Relaxed surfaces of SrHf2O5 (Amm2)

Miller indices refer to the conventional cell with roughly a = 4.1 Å, b = 13.2 Å, c = 4.1 Å. A slab's termination, or an adsorbate's site, needn't be the most stable one. Unless it was free, the lattice is the bulk crystal's, which may come from another functional.

A (010) slab (4 Hf, 10 O and 2 Sr atoms), relaxed in r2SCAN:
16
Lattice="4.0559 0 0 0 4.103 0 0 0 26.7543" pbc="T T F"
O 0 2.185 7.869
Hf 2.028 2.184 8.092
O 2.028 0.133 8.244
Sr 0 0.136 9.941
O 2.028 2.189 10.052
O 0 2.182 11.769
Hf 2.028 2.187 12.128
O 2.028 0.134 12.47
O 2.028 2.186 14.285
Hf 2.028 0.135 14.626
O 0 0.131 14.986
O 2.028 0.137 16.702
Sr 0 2.187 16.814
O 2.028 2.185 18.51
Hf 2.028 0.133 18.663
O 0 0.133 18.885

A (100) slab (12 Hf, 30 O and 6 Sr atoms), relaxed in r2SCAN with the first 22 atoms held:
48
Lattice="4.103 0 0 0 13.1858 0 0 0 27.5676" pbc="T T F"
Sr 4.102 0 11.756
O 2.082 1.726 11.756
O 0.03 4.866 11.756
Sr 2.051 6.593 11.756
O 0.03 8.319 11.756
O 2.082 11.459 11.756
O 2.526 0 13.784
Hf 2.191 2.044 13.784
O 0.133 2.381 13.784
O 2.185 4.212 13.784
Hf 0.139 4.549 13.784
O 0.474 6.593 13.784
Hf 0.139 8.637 13.784
O 2.185 8.974 13.784
O 0.133 10.805 13.784
Hf 2.191 11.142 13.784
Sr 4.102 0 15.812
O 2.082 1.726 15.812
O 0.03 4.866 15.812
Sr 2.051 6.593 15.812
O 0.03 8.319 15.812
O 2.082 11.459 15.812
Sr 3.995 0 7.457
O 1.975 1.528 7.732
O 1.975 11.657 7.732
O 0.159 6.593 9.538
Hf 2.195 1.988 9.579
O 2.156 4.292 9.635
O 2.156 8.894 9.635
Hf 2.195 11.198 9.579
O 0.111 2.514 9.662
O 0.111 10.671 9.662
O 2.782 0 9.776
Hf 0.09 4.581 9.848
Hf 0.09 8.604 9.848
Hf 2.141 2.012 17.719
Hf 2.141 11.174 17.719
O 0.731 6.593 17.791
O 0.104 2.301 17.933
O 2.163 4.079 17.906
O 2.163 9.107 17.906
O 0.104 10.885 17.933
O 2.21 0 18.03
Hf 0.143 4.605 17.989
Hf 0.143 8.581 17.989
O 4.027 5.065 19.835
O 4.027 8.121 19.835
Sr 1.943 6.593 20.11

A (011) slab (12 Hf, 30 O and 6 Sr atoms), relaxed in r2SCAN with the first 18 atoms held:
48
Lattice="6.9047 0 0 0 8.1117 0 0 0 27.1531" pbc="T T F"
Sr 1.219 0 11.618
Sr 1.219 4.056 11.618
O 5.89 2.028 12.453
O 5.89 6.084 12.453
O 3.486 0 13.093
Hf 3.821 2.028 13.103
O 3.486 4.056 13.093
Hf 3.821 6.084 13.103
O 1.969 2.028 14.03
O 1.969 6.084 14.03
O 0.189 0 14.119
O 0.189 4.056 14.119
Hf 6.823 2.028 14.317
Hf 6.823 6.084 14.317
O 4.751 2.028 14.956
O 4.751 6.084 14.956
Sr 2.438 0 15.535
Sr 2.438 4.056 15.535
Sr 6.409 0 8.097
O 2.193 0 8.584
O 4.707 1.785 8.596
O 4.707 6.326 8.596
O 2.561 4.056 8.803
Hf 2.74 2.03 9.134
Hf 2.74 6.082 9.134
O 0.827 2.018 10.036
O 0.827 6.093 10.036
O 5.965 0 10.379
Hf 5.664 2.08 10.395
O 5.87 4.056 10.413
Hf 5.664 6.032 10.395
O 3.474 2.014 10.976
O 3.474 6.098 10.976
O 0.187 2.032 16.396
O 0.187 6.08 16.396
O 4.64 0 16.873
O 4.622 4.056 16.908
Hf 4.866 1.975 17.039
Hf 4.866 6.137 17.039
O 2.852 2.106 17.492
O 2.852 6.006 17.492
Hf 0.897 2.022 18.262
Hf 0.897 6.09 18.262
O 1.057 0 18.596
O 5.828 2.253 18.784
O 5.828 5.859 18.784
O 1.369 4.056 18.867
Sr 3.892 4.056 19.177

A (001) slab (12 Hf, 30 O and 6 Sr atoms), relaxed in r2SCAN with the first 16 atoms held:
48
Lattice="4.0559 0 0 0 13.1858 0 0 0 26.1324" pbc="T T F"
Sr 0 0 11.803
O 0 4.866 11.834
O 0 8.319 11.834
O 2.028 2.381 11.937
Hf 2.028 4.549 11.943
Hf 2.028 8.637 11.943
O 2.028 10.805 11.937
O 2.028 6.593 12.278
O 0 1.726 13.886
Sr 0 6.593 13.854
O 0 11.459 13.886
Hf 2.028 2.044 13.994
O 2.028 4.212 13.989
O 2.028 8.974 13.989
Hf 2.028 11.142 13.994
O 2.028 0 14.329
O 0 4.692 7.49
O 0 8.494 7.49
O 2.028 2.444 7.862
Hf 2.028 4.534 7.851
Hf 2.028 8.651 7.851
O 2.028 10.742 7.862
Sr 0 0 8.151
O 2.028 6.593 8.332
O 2.028 0 9.697
Hf 2.028 2.105 9.835
O 2.028 4.267 9.84
Sr 0 6.593 9.794
O 2.028 8.918 9.84
Hf 2.028 11.081 9.835
O 0 1.726 9.917
O 0 11.459 9.917
O 0 4.913 15.925
O 0 8.273 15.925
Sr 0 0 16.014
O 2.028 2.373 16.048
O 2.028 10.813 16.048
Hf 2.028 4.543 16.111
Hf 2.028 8.642 16.111
O 2.028 6.593 16.439
O 2.028 0 17.57
Sr 0 6.593 17.807
Hf 2.028 2.04 18.038
Hf 2.028 11.146 18.038
O 2.028 4.138 18.055
O 2.028 9.048 18.055
O 0 1.909 18.399
O 0 11.276 18.399
